Relaxed crystal structures

SrLaTe2 (P-3m1), relaxed in r2SCAN:
{"group": "P-3m1", "cell": {"a": 4.659, "c": 22.846}, "sites": [["Sr", "1a", 0, 0, 0], ["Sr", "2d", "1/3", "2/3", 0.1711], ["La", "1b", 0, 0, 0.5], ["La", "2d", "1/3", "2/3", 0.6582], ["Te", "2c", 0, 0, 0.2571], ["Te", "2d", "1/3", "2/3", 0.4198], ["Te", "2d", "1/3", "2/3", 0.9141]]}

SrLaTe2 (R-3m), relaxed in r2SCAN:
{"group": "R-3m", "cell": {"a": 4.619, "c": 23.121}, "sites": [["Sr", "3a", 0, 0, 0], ["La", "3b", 0, 0, 0.5], ["Te", "6c", 0, 0, 0.2488]]}

SrCaTe2 (R-3m), relaxed in r2SCAN:
{"group": "R-3m", "cell": {"a": 4.626, "c": 22.681}, "sites": [["Sr", "3a", 0, 0, 0], ["Ca", "3b", 0, 0, 0.5], ["Te", "6c", 0, 0, 0.2458]]}

SrCaTe2 (P-3m1), relaxed in r2SCAN:
{"group": "P-3m1", "cell": {"a": 4.627, "c": 22.678}, "sites": [["Sr", "1a", 0, 0, 0], ["Sr", "2d", "1/3", "2/3", 0.1742], ["Ca", "1b", 0, 0, 0.5], ["Ca", "2d", "1/3", "2/3", 0.6592], ["Te", "2c", 0, 0, 0.2617], ["Te", "2d", "1/3", "2/3", 0.4204], ["Te", "2d", "1/3", "2/3", 0.9129]]}
